Relaxed structures from a DFT study of these cases:
- a 2-atom W cluster on bare GaAs(110)
- a single W adatom on bare GaAs(110)
- a 3-atom W cluster on bare GaAs(110)

They can include metastable forms and reference structures, such as a clean host or a free molecule. Learned potentials proposed many of the starting structures, and made any amorphous part.

A slab (As30Ga30W, net moment 2 μB), relaxed in r2SCAN+rVV10 with the first 24 atoms held:
61
Lattice="11.9803 0 0 0 11.2952 0 0 0 27" pbc="T T F"
As 1.997 1.584 2
As 5.99 1.584 2
As 9.984 1.584 2
As 1.997 7.231 2
As 5.99 7.231 2
As 9.984 7.231 2
Ga 0 0.396 2.671
Ga 3.993 0.396 2.671
Ga 7.987 0.396 2.671
Ga 0 6.044 2.671
Ga 3.993 6.044 2.671
Ga 7.987 6.044 2.671
Ga 1.997 2.787 4.159
Ga 5.99 2.787 4.159
Ga 9.984 2.787 4.159
As 0 4.21 4.238
As 3.993 4.21 4.238
As 7.987 4.21 4.238
Ga 1.997 8.434 4.159
Ga 5.99 8.434 4.159
Ga 9.984 8.434 4.159
As 0 9.858 4.238
As 3.993 9.858 4.238
As 7.987 9.858 4.238
As 1.998 1.31 6.131
As 6.004 1.433 6.247
As 9.975 1.421 6.237
Ga 0.013 5.683 6.21
Ga 3.983 5.682 6.212
Ga 7.99 5.662 6.242
As 1.999 7.11 6.217
As 5.989 7.097 6.251
As 9.992 7.099 6.253
Ga 4.045 11.245 6.258
Ga 11.939 11.239 6.26
Ga 7.99 11.258 6.268
Ga 1.993 2.75 8.037
As 7.99 4.235 8.239
As 0.033 4.284 8.184
As 3.952 4.274 8.174
Ga 5.955 2.833 8.284
Ga 10.021 2.822 8.282
Ga 2 8.384 8.331
As 7.984 9.813 8.287
As 0.018 9.869 8.315
As 3.977 9.873 8.312
Ga 5.952 8.38 8.383
Ga 10.015 8.383 8.387
Ga 7.987 0.419 9.78
Ga 4.027 0.521 9.776
Ga 11.949 0.518 9.78
Ga 7.983 6.029 9.871
W 1.984 4.632 10.08
As 1.999 1.768 10.356
As 1.986 7.041 10.399
As 6.018 1.666 10.468
As 9.957 1.663 10.472
Ga 4.313 5.459 10.543
Ga 11.641 5.471 10.556
As 6.008 7.194 10.567
As 9.95 7.207 10.574

A slab (As30Ga30W, net moment 2 μB), relaxed in r2SCAN+rVV10 with the first 24 atoms held:
61
Lattice="11.9803 0 0 0 11.2952 0 0 0 27" pbc="T T F"
As 1.997 1.584 2
As 5.99 1.584 2
As 9.984 1.584 2
As 1.997 7.231 2
As 5.99 7.231 2
As 9.984 7.231 2
Ga 0 0.396 2.671
Ga 3.993 0.396 2.671
Ga 7.987 0.396 2.671
Ga 0 6.044 2.671
Ga 3.993 6.044 2.671
Ga 7.987 6.044 2.671
Ga 1.997 2.787 4.159
Ga 5.99 2.787 4.159
Ga 9.984 2.787 4.159
As 0 4.21 4.238
As 3.993 4.21 4.238
As 7.987 4.21 4.238
Ga 1.997 8.434 4.159
Ga 5.99 8.434 4.159
Ga 9.984 8.434 4.159
As 0 9.858 4.238
As 3.993 9.858 4.238
As 7.987 9.858 4.238
As 1.991 1.309 6.129
As 5.999 1.433 6.242
As 9.97 1.424 6.242
Ga 0.015 5.676 6.218
Ga 3.986 5.686 6.206
Ga 7.989 5.662 6.242
As 1.998 7.109 6.219
As 5.989 7.1 6.25
As 9.993 7.096 6.255
Ga 4.038 11.249 6.254
Ga 11.933 11.237 6.262
Ga 7.983 11.26 6.266
Ga 2.004 2.745 8.039
As 7.982 4.234 8.239
As 0.029 4.264 8.185
As 3.943 4.285 8.172
Ga 5.945 2.836 8.283
Ga 10.011 2.818 8.287
Ga 2.025 8.389 8.33
As 7.989 9.816 8.284
As 0.027 9.863 8.316
As 3.988 9.883 8.309
Ga 5.959 8.385 8.381
Ga 10.019 8.384 8.386
Ga 7.985 0.418 9.78
Ga 4.027 0.526 9.778
Ga 11.951 0.511 9.78
Ga 7.964 6.03 9.868
W 1.945 4.643 10.08
As 1.996 1.769 10.357
As 1.883 7.051 10.395
As 6.019 1.671 10.469
As 9.957 1.656 10.473
Ga 4.274 5.486 10.515
Ga 11.606 5.472 10.566
As 5.989 7.195 10.561
As 9.925 7.215 10.573

A slab (As30Ga30W, net moment 2 μB), relaxed in r2SCAN+rVV10 with the first 24 atoms held:
61
Lattice="11.9803 0 0 0 11.2952 0 0 0 27" pbc="T T F"
As 1.997 1.584 2
As 5.99 1.584 2
As 9.984 1.584 2
As 1.997 7.231 2
As 5.99 7.231 2
As 9.984 7.231 2
Ga 0 0.396 2.671
Ga 3.993 0.396 2.671
Ga 7.987 0.396 2.671
Ga 0 6.044 2.671
Ga 3.993 6.044 2.671
Ga 7.987 6.044 2.671
Ga 1.997 2.787 4.159
Ga 5.99 2.787 4.159
Ga 9.984 2.787 4.159
As 0 4.21 4.238
As 3.993 4.21 4.238
As 7.987 4.21 4.238
Ga 1.997 8.434 4.159
Ga 5.99 8.434 4.159
Ga 9.984 8.434 4.159
As 0 9.858 4.238
As 3.993 9.858 4.238
As 7.987 9.858 4.238
As 1.999 1.278 6.099
As 5.998 1.435 6.244
As 9.974 1.447 6.25
Ga 0.018 5.689 6.214
Ga 3.984 5.677 6.219
Ga 7.986 5.66 6.244
As 2.002 7.109 6.229
As 5.984 7.101 6.256
As 9.988 7.098 6.256
Ga 4.051 11.235 6.253
Ga 11.916 11.242 6.254
Ga 7.987 11.277 6.258
Ga 1.997 2.712 7.982
As 3.948 4.223 8.176
As 7.995 4.236 8.246
As 0.074 4.255 8.17
Ga 5.977 2.82 8.302
Ga 10.03 2.834 8.316
As 7.981 9.836 8.265
As 0.004 9.867 8.293
As 3.952 9.867 8.294
Ga 1.974 8.371 8.353
Ga 5.953 8.421 8.371
Ga 9.998 8.4 8.38
Ga 7.979 0.417 9.784
Ga 4.035 0.506 9.753
Ga 11.908 0.486 9.776
Ga 7.928 6.035 9.871
W 1.813 4.389 10.115
Ga 3.995 5.822 10.156
As 1.973 1.724 10.332
As 1.896 7.104 10.42
As 6.011 1.652 10.486
As 9.944 1.658 10.492
As 5.931 7.203 10.524
Ga 11.693 5.662 10.562
As 9.882 7.258 10.564

A slab (As30Ga30W, net moment 2 μB), relaxed in PBEsol with the first 24 atoms held:
61
Lattice="11.9803 0 0 0 11.2952 0 0 0 27" pbc="T T F"
As 1.997 1.584 2
As 5.99 1.584 2
As 9.984 1.584 2
As 1.997 7.231 2
As 5.99 7.231 2
As 9.984 7.231 2
Ga 0 0.396 2.671
Ga 3.993 0.396 2.671
Ga 7.987 0.396 2.671
Ga 0 6.044 2.671
Ga 3.993 6.044 2.671
Ga 7.987 6.044 2.671
Ga 1.997 2.787 4.159
Ga 5.99 2.787 4.159
Ga 9.984 2.787 4.159
As 0 4.21 4.238
As 3.993 4.21 4.238
As 7.987 4.21 4.238
Ga 1.997 8.434 4.159
Ga 5.99 8.434 4.159
Ga 9.984 8.434 4.159
As 0 9.858 4.238
As 3.993 9.858 4.238
As 7.987 9.858 4.238
As 1.985 1.285 6.117
As 5.997 1.439 6.248
As 9.967 1.423 6.246
Ga 0.025 5.69 6.206
Ga 3.983 5.708 6.188
Ga 7.991 5.67 6.242
As 2 7.133 6.239
As 5.992 7.115 6.257
As 9.996 7.106 6.265
Ga 4.046 11.242 6.264
Ga 11.921 11.22 6.28
Ga 7.978 11.259 6.275
Ga 2.021 2.712 8.026
As 7.977 4.234 8.232
As 0.044 4.261 8.17
As 3.916 4.301 8.15
Ga 5.927 2.849 8.287
Ga 10.013 2.82 8.287
As 7.989 9.818 8.302
As 3.993 9.899 8.339
Ga 2.042 8.386 8.385
Ga 5.957 8.383 8.406
Ga 10.02 8.379 8.414
As 0.033 9.866 8.354
Ga 7.984 0.452 9.774
Ga 4.03 0.584 9.774
Ga 11.951 0.561 9.777
Ga 7.944 6.033 9.858
W 1.91 4.598 10.019
As 1.994 1.837 10.391
As 1.813 6.99 10.428
As 6.027 1.717 10.491
As 9.952 1.697 10.494
Ga 11.57 5.412 10.55
Ga 4.231 5.452 10.488
As 5.953 7.171 10.577
As 9.915 7.198 10.596

A slab (As30Ga30W, net moment 2 μB), relaxed in rev-vdW-DF2 with the first 24 atoms held:
61
Lattice="11.9803 0 0 0 11.2952 0 0 0 27" pbc="T T F"
As 1.997 1.584 2
As 5.99 1.584 2
As 9.984 1.584 2
As 1.997 7.231 2
As 5.99 7.231 2
As 9.984 7.231 2
Ga 0 0.396 2.671
Ga 3.993 0.396 2.671
Ga 7.987 0.396 2.671
Ga 0 6.044 2.671
Ga 3.993 6.044 2.671
Ga 7.987 6.044 2.671
Ga 1.997 2.787 4.159
Ga 5.99 2.787 4.159
Ga 9.984 2.787 4.159
As 0 4.21 4.238
As 3.993 4.21 4.238
As 7.987 4.21 4.238
Ga 1.997 8.434 4.159
Ga 5.99 8.434 4.159
Ga 9.984 8.434 4.159
As 0 9.858 4.238
As 3.993 9.858 4.238
As 7.987 9.858 4.238
As 1.99 1.294 6.157
Ga 3.978 5.683 6.239
As 9.97 1.44 6.291
As 5.998 1.452 6.293
Ga 0.024 5.672 6.251
Ga 7.989 5.655 6.284
As 1.999 7.135 6.266
As 5.988 7.112 6.296
As 9.995 7.107 6.302
Ga 4.05 11.232 6.301
Ga 11.921 11.217 6.312
Ga 7.981 11.253 6.315
Ga 2.015 2.703 8.11
As 0.056 4.286 8.271
As 3.913 4.319 8.262
As 7.979 4.25 8.322
Ga 5.927 2.839 8.383
Ga 10.02 2.817 8.382
As 7.989 9.812 8.367
As 0.03 9.866 8.407
As 3.989 9.889 8.396
Ga 2.03 8.361 8.451
Ga 5.952 8.358 8.486
Ga 10.025 8.357 8.492
Ga 7.985 0.418 9.911
Ga 4.038 0.537 9.91
Ga 11.943 0.523 9.911
Ga 7.961 6.032 10.017
W 1.938 4.604 10.145
As 1.997 1.811 10.506
As 1.881 7.01 10.55
As 6.027 1.715 10.628
As 9.95 1.7 10.63
Ga 4.278 5.416 10.726
As 5.966 7.211 10.726
As 9.94 7.231 10.738
Ga 11.585 5.396 10.768

A slab (As30Ga30W2), relaxed in r2SCAN+rVV10 with the first 24 atoms held:
62
Lattice="11.9803 0 0 0 11.2952 0 0 0 27" pbc="T T F"
As 1.997 1.584 2
As 5.99 1.584 2
As 9.984 1.584 2
As 1.997 7.231 2
As 5.99 7.231 2
As 9.984 7.231 2
Ga 0 0.396 2.671
Ga 3.993 0.396 2.671
Ga 7.987 0.396 2.671
Ga 0 6.044 2.671
Ga 3.993 6.044 2.671
Ga 7.987 6.044 2.671
Ga 1.997 2.787 4.159
Ga 5.99 2.787 4.159
Ga 9.984 2.787 4.159
As 0 4.21 4.238
As 3.993 4.21 4.238
As 7.987 4.21 4.238
Ga 1.997 8.434 4.159
Ga 5.99 8.434 4.159
Ga 9.984 8.434 4.159
As 0 9.858 4.238
As 3.993 9.858 4.238
As 7.987 9.858 4.238
As 2.01 6.968 6.12
As 9.974 1.418 6.243
As 1.979 1.471 6.241
Ga 4.076 5.63 6.227
Ga 11.905 5.637 6.221
As 6.05 7.058 6.215
As 9.957 7.104 6.239
Ga 0.004 0.004 6.26
Ga 3.965 0.012 6.253
As 5.966 1.437 6.251
Ga 8.02 5.595 6.252
Ga 7.966 11.287 6.257
Ga 1.877 8.315 8.065
Ga 1.939 2.961 8.245
As 7.976 4.151 8.244
As 11.881 4.249 8.234
As 4.018 9.801 8.223
As 3.982 4.283 8.25
Ga 6.014 8.358 8.302
Ga 9.969 8.456 8.323
As 7.959 9.886 8.281
As 11.968 9.888 8.262
Ga 9.974 2.675 8.377
Ga 5.927 2.759 8.355
Ga 11.823 6.119 9.742
Ga 2.17 1.198 9.792
Ga 7.948 6 9.789
Ga 4.011 6.149 9.777
Ga 7.951 0.403 9.943
W 2.068 9.998 10.197
W 4.246 11.233 10.237
As 1.902 7.266 10.337
As 6.011 7.25 10.52
As 9.884 7.278 10.501
Ga 11.852 11.178 10.545
As 10.016 1.514 10.567
As 6.02 1.731 10.574
As 3.599 9.828 12.073

A slab (As30Ga30W2), relaxed in PBEsol with the first 24 atoms held:
62
Lattice="11.9803 0 0 0 11.2952 0 0 0 27" pbc="T T F"
As 1.997 1.584 2
As 5.99 1.584 2
As 9.984 1.584 2
As 1.997 7.231 2
As 5.99 7.231 2
As 9.984 7.231 2
Ga 0 0.396 2.671
Ga 3.993 0.396 2.671
Ga 7.987 0.396 2.671
Ga 0 6.044 2.671
Ga 3.993 6.044 2.671
Ga 7.987 6.044 2.671
Ga 1.997 2.787 4.159
Ga 5.99 2.787 4.159
Ga 9.984 2.787 4.159
As 0 4.21 4.238
As 3.993 4.21 4.238
As 7.987 4.21 4.238
Ga 1.997 8.434 4.159
Ga 5.99 8.434 4.159
Ga 9.984 8.434 4.159
As 0 9.858 4.238
As 3.993 9.858 4.238
As 7.987 9.858 4.238
As 2.008 6.954 6.115
Ga 3.96 0.031 6.235
Ga 4.086 5.631 6.23
Ga 11.896 5.635 6.227
As 6.065 7.052 6.213
Ga 0.004 0.01 6.261
As 5.965 1.448 6.26
As 9.973 1.428 6.252
As 1.975 1.489 6.253
Ga 8.028 5.582 6.266
As 9.954 7.114 6.251
Ga 7.965 11.294 6.259
Ga 1.852 8.284 8.074
As 4.017 9.772 8.161
Ga 1.933 2.999 8.254
As 7.963 4.141 8.27
As 3.984 4.304 8.269
As 11.859 4.261 8.256
Ga 6.022 8.336 8.307
Ga 9.975 8.466 8.341
As 0.003 9.907 8.277
As 7.951 9.89 8.283
Ga 5.907 2.742 8.39
Ga 9.964 2.658 8.409
Ga 11.818 6.167 9.737
Ga 2.213 1.207 9.766
Ga 7.934 6.026 9.788
Ga 3.997 6.197 9.778
Ga 7.925 0.403 9.955
W 2.137 10.01 10.13
W 4.323 11.232 10.134
As 1.897 7.32 10.387
As 9.869 7.308 10.527
As 10.019 1.489 10.595
As 6.007 1.758 10.643
As 6.001 7.29 10.553
Ga 11.899 11.166 10.563
As 3.773 9.751 11.931

A slab (As30Ga30W2), relaxed in rev-vdW-DF2 with the first 24 atoms held:
62
Lattice="11.9803 0 0 0 11.2952 0 0 0 27" pbc="T T F"
As 1.997 1.584 2
As 5.99 1.584 2
As 9.984 1.584 2
As 1.997 7.231 2
As 5.99 7.231 2
As 9.984 7.231 2
Ga 0 0.396 2.671
Ga 3.993 0.396 2.671
Ga 7.987 0.396 2.671
Ga 0 6.044 2.671
Ga 3.993 6.044 2.671
Ga 7.987 6.044 2.671
Ga 1.997 2.787 4.159
Ga 5.99 2.787 4.159
Ga 9.984 2.787 4.159
As 0 4.21 4.238
As 3.993 4.21 4.238
As 7.987 4.21 4.238
Ga 1.997 8.434 4.159
Ga 5.99 8.434 4.159
Ga 9.984 8.434 4.159
As 0 9.858 4.238
As 3.993 9.858 4.238
As 7.987 9.858 4.238
As 2.009 6.976 6.165
Ga 3.96 0.004 6.285
As 5.965 1.445 6.298
As 9.976 1.422 6.288
As 1.977 1.49 6.285
Ga 4.086 5.629 6.262
Ga 8.029 5.574 6.302
Ga 11.895 5.633 6.261
As 6.066 7.065 6.256
As 9.953 7.13 6.294
Ga 0.01 11.285 6.306
Ga 7.965 11.274 6.303
Ga 1.846 8.279 8.174
Ga 1.929 2.985 8.318
As 7.97 4.129 8.326
As 3.986 4.304 8.32
As 11.85 4.261 8.312
As 4.029 9.781 8.274
Ga 6.028 8.318 8.399
Ga 9.982 8.458 8.436
As 0.005 9.929 8.38
As 7.952 9.901 8.374
Ga 9.968 2.625 8.485
Ga 5.903 2.726 8.462
Ga 2.207 1.227 9.901
Ga 7.951 5.977 9.92
Ga 11.819 6.126 9.877
Ga 4.013 6.153 9.911
Ga 7.902 0.399 10.12
W 2.15 10.02 10.277
W 4.338 11.257 10.268
As 1.907 7.297 10.509
As 10.017 1.518 10.733
As 6.022 7.269 10.683
As 9.875 7.305 10.665
As 5.984 1.824 10.788
Ga 11.882 11.129 10.767
As 3.772 9.813 12.112

A slab (As30Ga30W3), relaxed in r2SCAN+rVV10 with the first 24 atoms held:
63
Lattice="11.9803 0 0 0 11.2952 0 0 0 27" pbc="T T F"
As 1.997 1.584 2
As 5.99 1.584 2
As 9.984 1.584 2
As 1.997 7.231 2
As 5.99 7.231 2
As 9.984 7.231 2
Ga 0 0.396 2.671
Ga 3.993 0.396 2.671
Ga 7.987 0.396 2.671
Ga 0 6.044 2.671
Ga 3.993 6.044 2.671
Ga 7.987 6.044 2.671
Ga 1.997 2.787 4.159
Ga 5.99 2.787 4.159
Ga 9.984 2.787 4.159
As 0 4.21 4.238
As 3.993 4.21 4.238
As 7.987 4.21 4.238
Ga 1.997 8.434 4.159
Ga 5.99 8.434 4.159
Ga 9.984 8.434 4.159
As 0 9.858 4.238
As 3.993 9.858 4.238
As 7.987 9.858 4.238
Ga 3.96 5.765 6.101
As 2.009 1.404 6.244
As 6.016 1.351 6.156
Ga 8.049 5.682 6.191
Ga 11.977 5.676 6.223
As 1.965 7.151 6.239
As 9.979 1.423 6.257
As 6.021 7.089 6.282
As 10 7.144 6.262
Ga 4.014 11.242 6.263
Ga 8 11.213 6.28
Ga 11.976 11.26 6.267
As 8.084 4.266 8.159
As 11.964 4.313 8.242
As 3.532 4.591 8.169
Ga 1.868 2.737 8.307
Ga 10.077 2.785 8.335
As 0.005 9.829 8.286
As 3.989 9.822 8.302
Ga 6.335 2.22 8.403
Ga 2 8.37 8.423
Ga 9.924 8.407 8.426
Ga 6.055 8.469 8.359
As 8.003 9.951 8.417
W 5.833 4.971 8.984
Ga 4.022 0.58 9.552
Ga 7.98 0.853 9.684
Ga 0.029 0.443 9.784
Ga 11.931 6.084 9.931
W 4.463 3.01 9.984
As 5.859 7.069 10.422
As 10.105 1.709 10.539
As 1.955 1.749 10.564
Ga 8.343 5.328 10.592
As 9.926 7.204 10.577
As 1.874 7.317 10.658
Ga 3.598 5.604 10.829
W 5.973 4.548 11.316
As 6.234 2.09 11.489

A slab (As30Ga30W3), relaxed in r2SCAN+rVV10 with the first 24 atoms held:
63
Lattice="11.9803 0 0 0 11.2952 0 0 0 27" pbc="T T F"
As 1.997 1.584 2
As 5.99 1.584 2
As 9.984 1.584 2
As 1.997 7.231 2
As 5.99 7.231 2
As 9.984 7.231 2
Ga 0 0.396 2.671
Ga 3.993 0.396 2.671
Ga 7.987 0.396 2.671
Ga 0 6.044 2.671
Ga 3.993 6.044 2.671
Ga 7.987 6.044 2.671
Ga 1.997 2.787 4.159
Ga 5.99 2.787 4.159
Ga 9.984 2.787 4.159
As 0 4.21 4.238
As 3.993 4.21 4.238
As 7.987 4.21 4.238
Ga 1.997 8.434 4.159
Ga 5.99 8.434 4.159
Ga 9.984 8.434 4.159
As 0 9.858 4.238
As 3.993 9.858 4.238
As 7.987 9.858 4.238
Ga 11.963 0.066 6.15
Ga 7.979 0.032 6.219
As 5.955 1.431 6.24
As 9.981 1.452 6.208
Ga 7.967 5.589 6.233
As 10 6.985 6.168
As 2.029 7.056 6.222
Ga 3.975 11.29 6.248
As 1.99 1.48 6.288
Ga 0.05 5.6 6.288
Ga 4.038 5.628 6.267
As 6.02 7.089 6.259
As 11.913 9.862 8.031
As 7.992 4.052 8.142
Ga 1.945 8.475 8.231
As 4.003 9.847 8.246
As 8.028 9.896 8.184
Ga 10.056 2.706 8.322
As 4.016 4.248 8.326
Ga 9.638 7.995 8.314
Ga 5.987 2.705 8.369
Ga 1.98 2.847 8.412
As 11.947 4.303 8.381
Ga 6.035 8.437 8.355
Ga 8.176 5.761 9.764
Ga 4.143 0.352 9.856
Ga 4.109 6.113 9.924
W 10.442 9.936 10.008
Ga 8.141 0.197 10.097
Ga 11.601 6.024 10.152
Ga 0.404 0.165 10.336
As 1.898 7.249 10.374
As 10.176 1.506 10.454
As 6.184 7.226 10.496
As 6.134 1.502 10.557
As 2.229 1.656 10.565
W 9.651 7.498 10.829
W 11.77 8.516 11.38
As 9.712 9.313 12.557

A slab (As30Ga30W3), relaxed in r2SCAN+rVV10 with the first 24 atoms held:
63
Lattice="11.9803 0 0 0 11.2952 0 0 0 27" pbc="T T F"
As 1.997 1.584 2
As 5.99 1.584 2
As 9.984 1.584 2
As 1.997 7.231 2
As 5.99 7.231 2
As 9.984 7.231 2
Ga 0 0.396 2.671
Ga 3.993 0.396 2.671
Ga 7.987 0.396 2.671
Ga 0 6.044 2.671
Ga 3.993 6.044 2.671
Ga 7.987 6.044 2.671
Ga 1.997 2.787 4.159
Ga 5.99 2.787 4.159
Ga 9.984 2.787 4.159
As 0 4.21 4.238
As 3.993 4.21 4.238
As 7.987 4.21 4.238
Ga 1.997 8.434 4.159
Ga 5.99 8.434 4.159
Ga 9.984 8.434 4.159
As 0 9.858 4.238
As 3.993 9.858 4.238
As 7.987 9.858 4.238
Ga 11.969 0.108 6.148
As 2 6.946 6.128
Ga 7.987 0.027 6.232
Ga 4.005 0.106 6.15
As 5.979 7.054 6.235
As 9.998 7.054 6.237
As 1.997 1.488 6.268
As 6.016 1.498 6.277
As 9.958 1.498 6.276
Ga 4.013 5.55 6.271
Ga 7.988 5.633 6.253
Ga 11.966 5.551 6.272
As 4.051 9.98 8.098
As 11.929 9.978 8.09
Ga 6.02 8.511 8.227
Ga 9.957 8.513 8.227
As 0.012 4.185 8.342
As 3.98 4.184 8.341
As 7.988 4.27 8.309
As 7.988 9.964 8.258
Ga 1.999 7.602 8.414
Ga 1.995 2.693 8.453
Ga 5.992 2.774 8.456
Ga 9.981 2.774 8.451
Ga 0.013 6.243 9.626
Ga 3.981 6.24 9.626
Ga 7.992 6.205 9.793
Ga 7.986 0.456 9.935
Ga 4.131 0.077 10.199
Ga 11.845 0.079 10.19
W 0.552 8.761 10.166
W 3.441 8.76 10.171
As 5.981 7.393 10.473
As 9.994 7.407 10.479
As 1.996 1.455 10.574
As 5.99 1.594 10.604
As 9.983 1.597 10.596
W 1.994 10.201 11.404
As 1.993 7.71 12.06

A slab (As30Ga30W3), relaxed in PBEsol with the first 24 atoms held:
63
Lattice="11.9803 0 0 0 11.2952 0 0 0 27" pbc="T T F"
As 1.997 1.584 2
As 5.99 1.584 2
As 9.984 1.584 2
As 1.997 7.231 2
As 5.99 7.231 2
As 9.984 7.231 2
Ga 0 0.396 2.671
Ga 3.993 0.396 2.671
Ga 7.987 0.396 2.671
Ga 0 6.044 2.671
Ga 3.993 6.044 2.671
Ga 7.987 6.044 2.671
Ga 1.997 2.787 4.159
Ga 5.99 2.787 4.159
Ga 9.984 2.787 4.159
As 0 4.21 4.238
As 3.993 4.21 4.238
As 7.987 4.21 4.238
Ga 1.997 8.434 4.159
Ga 5.99 8.434 4.159
Ga 9.984 8.434 4.159
As 0 9.858 4.238
As 3.993 9.858 4.238
As 7.987 9.858 4.238
Ga 11.965 0.08 6.139
Ga 7.977 0.043 6.216
As 5.951 1.441 6.248
As 9.981 1.462 6.212
Ga 7.974 5.588 6.239
As 10.013 6.981 6.163
As 2.036 7.059 6.225
As 1.994 1.493 6.301
Ga 0.061 5.594 6.295
Ga 4.047 5.629 6.274
As 6.029 7.094 6.267
Ga 3.974 11.291 6.254
As 11.9 9.851 8.011
As 7.994 4.036 8.147
Ga 1.938 8.473 8.24
As 4.01 9.836 8.25
As 8.052 9.906 8.186
Ga 10.058 2.686 8.346
As 4.013 4.261 8.348
Ga 9.61 7.958 8.323
Ga 5.974 2.704 8.388
Ga 1.976 2.849 8.439
As 11.936 4.306 8.402
Ga 6.057 8.435 8.371
Ga 8.192 5.774 9.745
Ga 4.145 0.354 9.85
Ga 4.119 6.15 9.943
W 10.419 9.95 9.967
Ga 8.129 0.191 10.114
Ga 11.541 6.044 10.158
Ga 0.435 0.106 10.331
As 1.86 7.262 10.388
As 10.199 1.463 10.47
As 6.221 7.254 10.528
As 6.129 1.51 10.583
As 2.228 1.648 10.59
W 9.606 7.537 10.832
W 11.744 8.53 11.359
As 9.707 9.349 12.554

A slab (As30Ga30W3), relaxed in rev-vdW-DF2 with the first 24 atoms held:
63
Lattice="11.9803 0 0 0 11.2952 0 0 0 27" pbc="T T F"
As 1.997 1.584 2
As 5.99 1.584 2
As 9.984 1.584 2
As 1.997 7.231 2
As 5.99 7.231 2
As 9.984 7.231 2
Ga 0 0.396 2.671
Ga 3.993 0.396 2.671
Ga 7.987 0.396 2.671
Ga 0 6.044 2.671
Ga 3.993 6.044 2.671
Ga 7.987 6.044 2.671
Ga 1.997 2.787 4.159
Ga 5.99 2.787 4.159
Ga 9.984 2.787 4.159
As 0 4.21 4.238
As 3.993 4.21 4.238
As 7.987 4.21 4.238
Ga 1.997 8.434 4.159
Ga 5.99 8.434 4.159
Ga 9.984 8.434 4.159
As 0 9.858 4.238
As 3.993 9.858 4.238
As 7.987 9.858 4.238
Ga 11.961 0.054 6.187
As 9.982 1.466 6.249
As 10.014 7 6.214
Ga 7.98 0.026 6.258
As 5.952 1.441 6.286
As 1.99 1.493 6.344
Ga 0.06 5.588 6.333
Ga 4.049 5.62 6.312
Ga 7.975 5.584 6.273
As 2.038 7.067 6.265
As 6.027 7.106 6.31
Ga 3.972 11.278 6.294
As 11.894 9.841 8.101
As 7.988 4.043 8.21
Ga 1.938 8.445 8.334
As 4 9.85 8.331
As 8.055 9.91 8.266
Ga 10.059 2.678 8.417
As 4.019 4.261 8.415
Ga 9.611 7.934 8.426
Ga 5.976 2.68 8.468
Ga 1.976 2.839 8.522
As 11.94 4.311 8.468
Ga 6.052 8.429 8.461
Ga 8.203 5.726 9.896
Ga 4.136 0.342 10.003
Ga 4.141 6.114 10.092
W 10.438 9.948 10.081
Ga 8.124 0.168 10.255
Ga 11.562 6.01 10.309
Ga 0.433 0.142 10.511
As 1.875 7.266 10.532
As 10.184 1.503 10.589
As 6.132 1.527 10.722
As 2.235 1.7 10.741
As 6.223 7.297 10.681
W 9.61 7.523 10.961
W 11.735 8.545 11.524
As 9.647 9.356 12.687
